Relaxed structures from a DFT study of Si at the Σ5 (001) twist grain boundary in fcc Rh

They can include metastable forms and reference structures, such as a clean host or a free molecule. Learned potentials proposed many of the starting structures, and made any amorphous part.

A periodic cell (Rh149Si), relaxed in r2SCAN with the first 20 atoms held:
150
Lattice="6.0093 6.0093 0 -6.0093 6.0093 0 -1.7949 2.9904 29.013" pbc="T T T"
Rh 1.199 3.612 0.053
Rh 1.199 9.621 0.053
Rh -1.803 6.61 1.849
Rh 4.206 6.611 1.849
Rh 0.623 1.818 2.097
Rh -0.586 4.186 2.097
Rh -4.228 5.393 2.096
Rh 1.781 5.392 2.096
Rh 0.623 7.827 2.097
Rh -3.02 9.035 2.098
Rh 2.989 9.035 2.098
Rh -0.586 10.195 2.097
Rh -1.814 4.178 28.816
Rh -4.18 5.386 28.814
Rh -3.021 7.82 28.818
Rh 2.988 7.82 28.818
Rh -5.389 9.029 28.817
Rh 0.62 9.029 28.817
Rh -1.814 10.187 28.816
Rh -4.18 11.394 28.814
Rh -1.207 2.382 3.915
Rh -2.401 4.811 3.919
Rh 3.61 4.811 3.92
Rh -0.013 6.003 3.919
Rh -3.594 7.198 3.919
Rh 2.414 7.196 3.919
Rh -1.205 8.391 3.916
Rh -0.011 12.013 3.918
Rh 1.204 3.598 3.955
Rh 1.203 9.606 3.955
Rh 0.602 1.778 5.83
Rh -0.609 4.189 5.83
Rh -4.203 5.4 5.836
Rh 1.806 5.396 5.838
Rh -1.802 6.591 5.834
Rh 4.208 6.591 5.832
Rh 0.601 7.784 5.832
Rh -2.994 8.993 5.833
Rh 3.011 8.993 5.832
Rh -0.606 10.199 5.832
Rh -1.193 2.375 7.729
Rh 1.197 3.578 7.738
Rh -2.413 4.774 7.736
Rh 0 5.975 7.738
Rh -3.598 7.193 7.736
Rh 2.411 7.189 7.735
Rh -1.188 8.384 7.736
Rh 1.197 9.588 7.737
Rh -2.408 10.786 7.734
Rh 0.001 11.993 7.734
Rh -0.598 4.173 9.64
Rh -4.207 5.373 9.638
Rh 1.813 5.373 9.643
Rh -1.806 6.56 9.627
Rh 4.206 6.57 9.639
Rh -5.404 7.776 9.642
Rh 0.616 7.773 9.635
Rh -3.012 8.983 9.633
Rh 3.004 8.976 9.64
Rh -0.6 10.195 9.636
Rh -1.209 2.342 11.537
Rh 0.017 5.961 11.54
Rh -3.61 7.158 11.543
Rh -1.206 8.365 11.488
Rh 1.216 9.579 11.535
Rh 1.205 3.579 11.552
Rh -2.413 4.764 11.55
Rh 2.427 7.14 11.576
Rh -2.405 10.791 11.565
Rh 0.01 11.979 11.558
Rh 0.575 7.783 13.331
Rh -0.606 10.111 13.332
Rh -0.627 4.141 13.363
Rh -1.774 6.586 13.361
Rh -5.419 7.799 13.357
Rh -2.984 8.944 13.363
Rh 3.009 8.941 13.381
Rh -4.21 5.38 13.585
Rh 1.804 5.378 13.615
Rh 4.25 6.51 13.598
Rh -1.223 2.428 15.431
Rh -1.212 8.455 15.413
Rh 0.016 4.874 15.634
Rh 1.287 7.211 15.612
Rh -3.614 9.693 15.633
Rh 2.377 9.686 15.646
Rh -0.046 10.965 15.574
Rh -2.426 6.03 15.665
Rh -4.779 7.251 15.658
Si -2.48 12.028 15.769
Rh -0.589 6.672 17.45
Rh 0.581 9.058 17.431
Rh -1.801 10.262 17.449
Rh -1.8 4.23 17.466
Rh -4.23 5.444 17.493
Rh 1.81 5.456 17.509
Rh -2.986 7.868 17.463
Rh 3.029 7.854 17.454
Rh -5.416 9.058 17.468
Rh -0.621 12.682 17.457
Rh -1.201 2.444 19.381
Rh -0.018 4.836 19.382
Rh -2.394 6.048 19.371
Rh -4.799 7.259 19.38
Rh 1.2 7.258 19.373
Rh -1.189 8.441 19.377
Rh -3.597 9.645 19.376
Rh 2.393 9.659 19.382
Rh -0.01 10.85 19.372
Rh -2.392 12.06 19.384
Rh -1.803 4.237 21.275
Rh -4.202 5.434 21.274
Rh 1.803 5.44 21.273
Rh -0.598 6.644 21.278
Rh -3.007 7.832 21.273
Rh 3.006 7.837 21.273
Rh -5.406 9.047 21.277
Rh 0.602 9.047 21.278
Rh -1.806 10.243 21.273
Rh -0.591 12.647 21.277
Rh 0.008 4.83 23.179
Rh -2.401 6.024 23.183
Rh -4.806 7.234 23.179
Rh 1.202 7.239 23.18
Rh -7.213 8.432 23.175
Rh -1.209 8.434 23.176
Rh -3.605 9.634 23.176
Rh 2.408 9.633 23.178
Rh 0.009 10.835 23.18
Rh -2.401 12.033 23.178
Rh -1.791 4.22 25.081
Rh -4.205 5.427 25.082
Rh -0.6 6.622 25.079
Rh -3.001 7.816 25.08
Rh 3.011 7.816 25.077
Rh -5.414 9.024 25.083
Rh 0.596 9.023 25.083
Rh -1.793 10.228 25.079
Rh -4.207 11.438 25.079
Rh -0.598 12.63 25.077
Rh 0 4.823 26.997
Rh -2.388 6.016 26.996
Rh -4.817 7.209 26.996
Rh 1.193 7.209 26.996
Rh -7.204 8.401 26.997
Rh -1.195 8.403 26.996
Rh -3.602 9.617 26.958
Rh 2.408 9.616 26.957
Rh 0 10.832 26.997
Rh -2.388 12.025 26.994

A periodic cell (Rh149Si), relaxed in r2SCAN with the first 20 atoms held:
150
Lattice="6.0093 6.0093 0 -6.0093 6.0093 0 -1.7949 2.9904 29.013" pbc="T T T"
Rh 1.199 3.612 0.053
Rh 1.199 9.621 0.053
Rh -1.803 6.61 1.849
Rh 4.206 6.611 1.849
Rh 0.623 1.818 2.097
Rh -0.586 4.186 2.097
Rh -4.228 5.393 2.096
Rh 1.781 5.392 2.096
Rh 0.623 7.827 2.097
Rh -3.02 9.035 2.098
Rh 2.989 9.035 2.098
Rh -0.586 10.195 2.097
Rh -1.814 4.178 28.816
Rh -4.18 5.386 28.814
Rh -3.021 7.82 28.818
Rh 2.988 7.82 28.818
Rh -5.389 9.029 28.817
Rh 0.62 9.029 28.817
Rh -1.814 10.187 28.816
Rh -4.18 11.394 28.814
Rh -1.205 2.391 3.914
Rh -2.397 4.822 3.919
Rh 3.608 4.821 3.918
Rh -0.011 6.012 3.918
Rh -3.596 7.206 3.918
Rh 2.413 7.21 3.919
Rh -1.206 8.4 3.914
Rh -0.016 12.021 3.92
Rh 1.204 3.603 3.957
Rh 1.203 9.616 3.956
Rh 0.598 1.792 5.833
Rh -0.605 4.208 5.833
Rh -4.204 5.416 5.833
Rh 1.805 5.417 5.834
Rh -1.802 6.609 5.835
Rh 4.203 6.611 5.834
Rh 0.6 7.805 5.834
Rh -2.998 9.011 5.834
Rh 3.013 9.016 5.832
Rh -0.61 10.218 5.833
Rh -1.196 2.404 7.728
Rh 1.19 3.612 7.731
Rh -2.416 4.797 7.727
Rh -0.003 6.012 7.737
Rh -3.597 7.22 7.737
Rh 2.415 7.212 7.729
Rh -1.196 8.414 7.726
Rh 1.193 9.614 7.739
Rh -2.408 10.809 7.736
Rh 0.006 12.024 7.727
Rh -0.596 4.217 9.627
Rh -4.207 5.41 9.629
Rh 1.802 5.411 9.63
Rh 4.2 6.602 9.621
Rh -5.398 7.808 9.627
Rh 2.995 9.021 9.627
Rh -1.8 6.622 9.652
Rh 0.587 7.819 9.659
Rh -2.992 9.01 9.659
Rh -0.607 10.205 9.659
Si -1.203 8.413 11.428
Rh -1.204 2.404 11.501
Rh 1.203 3.616 11.545
Rh -2.41 4.81 11.543
Rh 0.001 6.025 11.543
Rh -3.593 7.207 11.542
Rh 2.402 7.202 11.543
Rh 1.189 9.619 11.545
Rh -2.403 10.807 11.542
Rh 0.008 12.02 11.543
Rh -1.782 6.654 13.33
Rh 0.556 7.837 13.33
Rh -2.957 8.992 13.325
Rh -0.622 10.176 13.331
Rh -0.619 4.194 13.362
Rh 4.223 6.626 13.363
Rh -5.421 7.834 13.363
Rh 3.019 8.996 13.36
Rh -4.205 5.409 13.6
Rh 1.803 5.407 13.599
Rh -1.198 2.396 15.413
Rh -1.198 8.404 15.408
Rh -2.413 5.976 15.635
Rh -4.781 7.184 15.646
Rh 1.232 7.187 15.63
Rh -3.627 9.621 15.631
Rh 2.386 9.623 15.649
Rh 0.02 10.831 15.638
Rh -2.414 11.988 15.65
Rh 0.022 4.819 15.652
Rh -1.796 4.184 17.465
Rh -4.201 5.4 17.498
Rh 1.808 5.399 17.498
Rh -0.598 6.616 17.458
Rh -2.985 7.807 17.46
Rh 3.021 7.806 17.465
Rh -5.415 9.001 17.465
Rh 0.592 9.001 17.461
Rh -1.797 10.191 17.459
Rh -0.599 12.623 17.465
Rh -1.196 2.394 19.381
Rh -0.003 4.798 19.377
Rh -2.391 6.003 19.376
Rh -4.804 7.209 19.379
Rh 1.205 7.209 19.378
Rh -1.196 8.404 19.377
Rh -3.599 9.598 19.376
Rh 2.41 9.598 19.378
Rh -0.004 10.806 19.376
Rh -2.392 12.011 19.377
Rh -1.804 4.199 21.277
Rh -4.201 5.401 21.279
Rh 1.807 5.4 21.28
Rh -0.59 6.602 21.282
Rh -2.999 7.797 21.277
Rh 3.01 7.797 21.277
Rh -5.405 9.011 21.277
Rh 0.604 9.011 21.276
Rh -1.804 10.208 21.277
Rh -0.59 12.611 21.281
Rh 0.01 4.799 23.181
Rh -2.398 5.996 23.182
Rh -4.804 7.209 23.181
Rh 1.206 7.209 23.181
Rh -7.213 8.404 23.177
Rh -1.203 8.405 23.178
Rh -3.601 9.606 23.179
Rh 2.408 9.606 23.178
Rh 0.01 10.808 23.181
Rh -2.398 12.005 23.181
Rh -1.79 4.2 25.081
Rh -4.204 5.409 25.081
Rh -0.598 6.602 25.079
Rh -2.998 7.797 25.08
Rh 3.011 7.797 25.079
Rh -5.412 9.003 25.081
Rh 0.598 9.003 25.082
Rh -1.79 10.21 25.081
Rh -4.204 11.418 25.081
Rh -0.598 12.612 25.079
Rh 0.001 4.813 26.997
Rh -2.388 6.006 26.995
Rh -4.816 7.2 26.996
Rh 1.193 7.199 26.996
Rh -7.204 8.392 26.997
Rh -1.194 8.392 26.997
Rh -3.602 9.607 26.957
Rh 2.408 9.607 26.958
Rh 0.001 10.823 26.997
Rh -2.387 12.015 26.995

A periodic cell (Rh149Si), relaxed in r2SCAN with the first 20 atoms held:
150
Lattice="6.0093 6.0093 0 -6.0093 6.0093 0 -1.7949 2.9904 29.013" pbc="T T T"
Rh 1.199 3.612 0.053
Rh 1.199 9.621 0.053
Rh -1.803 6.61 1.849
Rh 4.206 6.611 1.849
Rh 0.623 1.818 2.097
Rh -0.586 4.186 2.097
Rh -4.228 5.393 2.096
Rh 1.781 5.392 2.096
Rh 0.623 7.827 2.097
Rh -3.02 9.035 2.098
Rh 2.989 9.035 2.098
Rh -0.586 10.195 2.097
Rh -1.814 4.178 28.816
Rh -4.18 5.386 28.814
Rh -3.021 7.82 28.818
Rh 2.988 7.82 28.818
Rh -5.389 9.029 28.817
Rh 0.62 9.029 28.817
Rh -1.814 10.187 28.816
Rh -4.18 11.394 28.814
Rh -1.206 2.391 3.914
Rh -2.401 4.821 3.917
Rh 3.609 4.821 3.917
Rh -0.013 6.013 3.916
Rh -3.595 7.207 3.917
Rh 2.414 7.206 3.917
Rh -1.206 8.402 3.915
Rh -0.012 12.021 3.917
Rh 1.203 3.607 3.955
Rh 1.203 9.616 3.954
Rh 0.598 1.796 5.828
Rh -0.609 4.209 5.828
Rh -4.205 5.417 5.833
Rh 1.805 5.417 5.832
Rh -1.802 6.61 5.83
Rh 4.207 6.611 5.829
Rh 0.6 7.806 5.829
Rh -2.999 9.011 5.829
Rh 3.012 9.012 5.828
Rh -0.61 10.219 5.829
Rh -1.197 2.405 7.729
Rh 1.195 3.605 7.733
Rh -2.409 4.803 7.73
Rh 0 6.008 7.729
Rh -3.602 7.217 7.73
Rh 2.409 7.221 7.731
Rh -1.196 8.414 7.726
Rh 1.197 9.618 7.733
Rh -2.413 10.815 7.729
Rh -0.003 12.02 7.731
Rh -0.596 4.213 9.639
Rh -4.208 5.411 9.632
Rh 1.801 5.411 9.631
Rh -1.806 6.599 9.623
Rh 4.199 6.608 9.633
Rh -5.404 7.807 9.639
Rh 0.612 7.812 9.627
Rh -3.018 9.018 9.627
Rh 2.998 9.023 9.639
Rh -0.601 10.23 9.627
Rh -1.204 2.405 11.514
Rh 1.206 3.618 11.548
Rh -2.414 4.816 11.547
Rh 0.011 6.014 11.545
Rh -3.606 7.199 11.544
Rh 2.397 7.202 11.545
Rh -1.204 8.414 11.476
Rh 1.2 9.63 11.547
Rh -2.415 10.82 11.543
Rh 0.009 12.017 11.547
Rh -0.614 4.196 13.362
Rh 4.215 6.627 13.362
Rh -1.773 6.66 13.38
Rh -5.422 7.828 13.365
Rh 0.555 7.847 13.378
Rh -2.962 8.985 13.372
Rh 3.018 9.003 13.362
Rh -0.636 10.173 13.377
Rh -4.208 5.408 13.603
Rh 1.802 5.409 13.603
Rh -1.197 2.395 15.415
Si -1.197 8.409 15.382
Rh 0.017 4.821 15.657
Rh -2.399 5.99 15.652
Rh -4.781 7.188 15.655
Rh 1.214 7.203 15.65
Rh -3.609 9.604 15.652
Rh 2.387 9.618 15.658
Rh 0.006 10.815 15.654
Rh -2.409 11.986 15.654
Rh -1.799 4.187 17.476
Rh -4.202 5.398 17.505
Rh 1.808 5.398 17.501
Rh -0.597 6.63 17.457
Rh -2.971 7.804 17.458
Rh 3.019 7.801 17.473
Rh -5.411 9.005 17.474
Rh 0.579 9.002 17.46
Rh -1.796 10.176 17.459
Rh -0.596 12.619 17.475
Rh -1.196 2.394 19.389
Rh 0.002 4.795 19.383
Rh -2.389 6.003 19.383
Rh -4.807 7.204 19.384
Rh 1.205 7.209 19.384
Rh -1.196 8.403 19.39
Rh -3.599 9.596 19.382
Rh 2.413 9.602 19.383
Rh -0.005 10.807 19.384
Rh -2.396 12.014 19.383
Rh -1.806 4.196 21.28
Rh -4.201 5.4 21.285
Rh 1.808 5.4 21.285
Rh -0.591 6.6 21.284
Rh -3.001 7.797 21.279
Rh 3.012 7.795 21.28
Rh -5.406 9.013 21.28
Rh 0.606 9.01 21.279
Rh -1.803 10.209 21.279
Rh -0.587 12.613 21.285
Rh 0.008 4.799 23.185
Rh -2.4 5.995 23.184
Rh -4.803 7.211 23.185
Rh 1.206 7.208 23.184
Rh -7.213 8.404 23.182
Rh -1.203 8.404 23.179
Rh -3.601 9.607 23.181
Rh 2.408 9.604 23.182
Rh 0.012 10.808 23.184
Rh -2.396 12.004 23.185
Rh -1.79 4.2 25.084
Rh -4.204 5.408 25.085
Rh -0.599 6.602 25.081
Rh -2.998 7.799 25.081
Rh 3.012 7.796 25.082
Rh -5.412 9.004 25.084
Rh 0.598 9.002 25.083
Rh -1.788 10.21 25.083
Rh -4.204 11.417 25.085
Rh -0.597 12.612 25.082
Rh 0.001 4.813 26.998
Rh -2.387 6.006 26.997
Rh -4.816 7.2 26.997
Rh 1.193 7.2 26.997
Rh -7.203 8.392 27
Rh -1.194 8.393 26.998
Rh -3.6 9.607 26.96
Rh 2.408 9.607 26.959
Rh 0.002 10.822 26.998
Rh -2.387 12.015 26.997

A periodic cell (Rh150Si), relaxed in r2SCAN with the first 20 atoms held:
151
Lattice="6.0093 6.0093 0 -6.0093 6.0093 0 -1.7949 2.9904 29.013" pbc="T T T"
Rh 1.199 3.612 0.053
Rh 1.199 9.621 0.053
Rh -1.803 6.61 1.849
Rh 4.206 6.611 1.849
Rh 0.623 1.818 2.097
Rh -0.586 4.186 2.097
Rh -4.228 5.393 2.096
Rh 1.781 5.392 2.096
Rh 0.623 7.827 2.097
Rh -3.02 9.035 2.098
Rh 2.989 9.035 2.098
Rh -0.586 10.195 2.097
Rh -1.814 4.178 28.816
Rh -4.18 5.386 28.814
Rh -3.021 7.82 28.818
Rh 2.988 7.82 28.818
Rh -5.389 9.029 28.817
Rh 0.62 9.029 28.817
Rh -1.814 10.187 28.816
Rh -4.18 11.394 28.814
Rh -1.2 2.391 3.905
Rh 1.207 3.605 3.944
Rh -2.393 4.822 3.905
Rh 3.615 4.821 3.907
Rh -0.006 6.013 3.907
Rh -3.586 7.207 3.906
Rh 2.425 7.206 3.905
Rh -1.199 8.399 3.904
Rh 1.209 9.614 3.944
Rh -0.006 12.022 3.906
Rh 0.609 1.796 5.811
Rh -0.596 4.211 5.812
Rh -4.19 5.416 5.811
Rh 1.818 5.416 5.814
Rh -1.786 6.612 5.812
Rh 4.219 6.606 5.813
Rh 0.618 7.804 5.813
Rh -2.987 9.012 5.809
Rh 3.029 9.011 5.811
Rh -0.596 10.213 5.809
Rh -1.178 2.403 7.705
Rh 1.214 3.605 7.708
Rh -2.387 4.807 7.701
Rh 0.022 6.009 7.706
Rh -3.587 7.215 7.697
Rh 2.43 7.216 7.709
Rh -1.174 8.412 7.701
Rh 1.224 9.616 7.702
Rh -2.39 10.809 7.702
Rh 0.015 12.012 7.697
Rh -0.579 4.219 9.604
Rh -4.184 5.41 9.588
Rh 1.833 5.409 9.601
Rh -1.79 6.617 9.589
Rh 4.235 6.597 9.598
Rh -5.387 7.794 9.592
Rh 0.637 7.821 9.601
Rh -2.981 9.002 9.582
Rh 3.034 9.027 9.598
Rh -0.565 10.211 9.598
Rh -1.17 2.391 11.473
Rh 1.264 3.577 11.452
Rh -2.399 4.822 11.508
Rh 0.031 6.035 11.464
Rh -3.583 7.199 11.519
Rh 2.434 7.226 11.476
Rh -1.175 8.419 11.488
Rh 1.236 9.64 11.521
Rh -2.367 10.803 11.475
Rh 0.039 12.005 11.522
Rh -0.57 4.212 13.246
Rh 1.828 5.402 13.322
Rh -1.768 6.648 13.336
Rh -5.392 7.799 13.349
Rh 4.252 6.583 13.357
Rh 0.64 7.867 13.375
Rh -2.992 8.984 13.4
Rh 3.076 9.006 13.352
Rh -0.585 10.192 13.362
Rh -4.182 5.408 13.586
Rh 0.112 6.143 15.208
Rh 2.419 7.128 15.171
Rh -4.781 9.662 15.221
Rh -2.461 10.81 15.187
Rh -1.199 2.037 15.46
Si -1.202 4.253 15.456
Rh -1.199 8.44 15.457
Rh -2.512 6.145 15.704
Rh -4.818 7.127 15.746
Rh 2.382 9.66 15.695
Rh 0.064 10.807 15.729
Rh 1.783 5.405 17.327
Rh -3.038 7.864 17.541
Rh 0.593 8.979 17.514
Rh -4.227 5.399 17.592
Rh -0.633 6.645 17.576
Rh 2.992 7.793 17.568
Rh -5.471 9.005 17.566
Rh -1.813 10.186 17.55
Rh -0.64 12.587 17.557
Rh -1.829 4.207 17.667
Rh -1.229 2.387 19.441
Rh 0 4.818 19.407
Rh -4.832 7.221 19.438
Rh 1.183 7.194 19.395
Rh -1.224 8.413 19.427
Rh -3.634 9.637 19.394
Rh -0.031 10.797 19.438
Rh -2.436 12 19.394
Rh -2.428 6.029 19.451
Rh 2.346 9.582 19.462
Rh -1.82 4.215 21.311
Rh -4.231 5.404 21.313
Rh 1.785 5.404 21.326
Rh -0.609 6.613 21.327
Rh -3.035 7.816 21.313
Rh 2.987 7.788 21.322
Rh -5.432 9.021 21.316
Rh 0.582 8.996 21.332
Rh -1.834 10.205 21.317
Rh -0.625 12.6 21.316
Rh -0.011 4.801 23.213
Rh -2.421 6.003 23.209
Rh -4.829 7.211 23.205
Rh 1.188 7.209 23.219
Rh -7.23 8.407 23.207
Rh -1.224 8.406 23.213
Rh -3.621 9.61 23.214
Rh 2.397 9.609 23.206
Rh -0.008 10.802 23.212
Rh -2.414 12.007 23.217
Rh -1.803 4.204 25.102
Rh -4.216 5.41 25.1
Rh -0.612 6.607 25.103
Rh -3.017 7.797 25.102
Rh 3.003 7.798 25.103
Rh -5.428 9.005 25.104
Rh 0.588 9.005 25.106
Rh -1.803 10.207 25.105
Rh -4.218 11.42 25.104
Rh -0.608 12.61 25.101
Rh -0.006 4.816 27.009
Rh -2.394 6.006 27.006
Rh -4.824 7.199 27.009
Rh 1.186 7.2 27.008
Rh -7.209 8.393 27.011
Rh -1.201 8.392 27.01
Rh -3.609 9.607 26.97
Rh 2.403 9.607 26.97
Rh -0.005 10.824 27.007
Rh -2.392 12.016 27.007

A periodic cell (Rh149Si), relaxed in r2SCAN with the first 20 atoms held:
150
Lattice="6.0093 6.0093 0 -6.0093 6.0093 0 -1.7949 2.9904 29.013" pbc="T T T"
Rh 1.199 3.612 0.053
Rh 1.199 9.621 0.053
Rh -1.803 6.61 1.849
Rh 4.206 6.611 1.849
Rh 0.623 1.818 2.097
Rh -0.586 4.186 2.097
Rh -4.228 5.393 2.096
Rh 1.781 5.392 2.096
Rh 0.623 7.827 2.097
Rh -3.02 9.035 2.098
Rh 2.989 9.035 2.098
Rh -0.586 10.195 2.097
Rh -1.814 4.178 28.816
Rh -4.18 5.386 28.814
Rh -3.021 7.82 28.818
Rh 2.988 7.82 28.818
Rh -5.389 9.029 28.817
Rh 0.62 9.029 28.817
Rh -1.814 10.187 28.816
Rh -4.18 11.394 28.814
Rh -1.197 2.394 3.917
Rh -2.391 4.824 3.917
Rh 3.617 4.824 3.916
Rh -0.002 6.013 3.92
Rh -3.587 7.208 3.918
Rh 2.423 7.21 3.919
Rh -1.197 8.402 3.916
Rh -0.004 12.024 3.92
Rh 1.212 3.607 3.957
Rh 1.211 9.618 3.956
Rh 0.618 1.8 5.834
Rh -0.59 4.213 5.833
Rh -4.189 5.42 5.836
Rh 1.824 5.419 5.837
Rh -1.786 6.612 5.832
Rh 4.223 6.616 5.833
Rh 0.617 7.809 5.831
Rh -2.98 9.015 5.829
Rh 3.029 9.017 5.832
Rh -0.593 10.224 5.831
Rh -1.169 2.415 7.735
Rh 1.229 3.611 7.741
Rh -2.385 4.809 7.733
Rh 0.025 6.015 7.734
Rh -3.572 7.219 7.737
Rh 2.433 7.224 7.736
Rh -1.17 8.42 7.728
Rh 1.218 9.622 7.737
Rh -2.385 10.817 7.734
Rh 0.021 12.025 7.737
Rh -0.565 4.227 9.634
Rh -4.174 5.416 9.638
Rh 1.836 5.426 9.643
Rh -1.767 6.617 9.635
Rh 4.235 6.61 9.629
Rh -5.361 7.816 9.633
Rh 0.639 7.818 9.644
Rh -2.974 9.025 9.64
Rh 3.023 9.023 9.636
Rh -0.569 10.227 9.642
Rh -1.158 2.409 11.489
Rh 1.249 3.63 11.542
Rh -2.368 4.83 11.532
Rh -3.564 7.207 11.55
Rh -1.145 8.415 11.536
Rh 0.049 12.024 11.545
Rh 0.067 6.042 11.576
Rh 2.426 7.214 11.565
Rh 1.24 9.634 11.559
Rh -2.38 10.828 11.551
Rh -0.575 4.192 13.33
Rh 3.109 9.015 13.331
Rh -1.735 6.623 13.38
Rh 4.27 6.638 13.362
Rh -5.385 7.851 13.364
Rh -2.94 8.997 13.361
Rh -0.592 10.216 13.356
Rh -4.178 5.408 13.587
Rh 1.824 5.422 13.626
Rh 0.698 7.868 13.599
Rh -1.244 2.376 15.415
Rh -1.23 8.376 15.432
Rh -0.002 4.86 15.622
Rh -2.473 5.959 15.642
Rh 2.253 9.547 15.576
Rh -3.674 9.608 15.635
Rh -2.475 11.984 15.631
Rh -4.832 7.166 15.662
Rh -0.038 10.822 15.663
Si 1.192 7.111 15.76
Rh -1.849 4.166 17.432
Rh -0.639 6.615 17.449
Rh 2.954 7.792 17.444
Rh -4.243 5.364 17.494
Rh 1.757 5.394 17.508
Rh -3.028 7.795 17.463
Rh -5.468 9.002 17.456
Rh 0.539 8.973 17.463
Rh -1.848 10.186 17.467
Rh -0.658 12.616 17.463
Rh -1.229 2.395 19.378
Rh -0.049 4.787 19.372
Rh -2.448 5.98 19.381
Rh -4.845 7.2 19.373
Rh 1.162 7.202 19.385
Rh -1.241 8.391 19.381
Rh -3.634 9.577 19.381
Rh 2.371 9.585 19.372
Rh -0.05 10.806 19.379
Rh -2.434 12.008 19.376
Rh -1.836 4.19 21.278
Rh -4.231 5.394 21.275
Rh 1.771 5.391 21.273
Rh -0.626 6.593 21.276
Rh -3.035 7.792 21.275
Rh 2.978 7.79 21.272
Rh -5.443 8.998 21.273
Rh 0.572 9.004 21.273
Rh -1.837 10.201 21.278
Rh -0.622 12.599 21.278
Rh -0.017 4.791 23.18
Rh -2.422 5.991 23.182
Rh -4.829 7.203 23.182
Rh 1.181 7.202 23.178
Rh -7.239 8.395 23.177
Rh -1.229 8.4 23.175
Rh -3.629 9.599 23.176
Rh 2.384 9.6 23.178
Rh -0.012 10.803 23.178
Rh -2.423 11.997 23.179
Rh -1.806 4.195 25.083
Rh -4.221 5.404 25.082
Rh -0.615 6.6 25.077
Rh -3.016 7.794 25.08
Rh 2.994 7.791 25.078
Rh -5.429 8.998 25.082
Rh 0.582 8.999 25.08
Rh -1.807 10.204 25.083
Rh -4.223 11.412 25.078
Rh -0.615 12.606 25.08
Rh -0.007 4.811 26.997
Rh -2.396 6.004 26.994
Rh -4.825 7.197 26.997
Rh 1.185 7.197 26.996
Rh -7.212 8.389 26.997
Rh -1.202 8.39 26.997
Rh -3.61 9.605 26.958
Rh 2.4 9.605 26.959
Rh -0.007 10.82 26.995
Rh -2.397 12.013 26.994
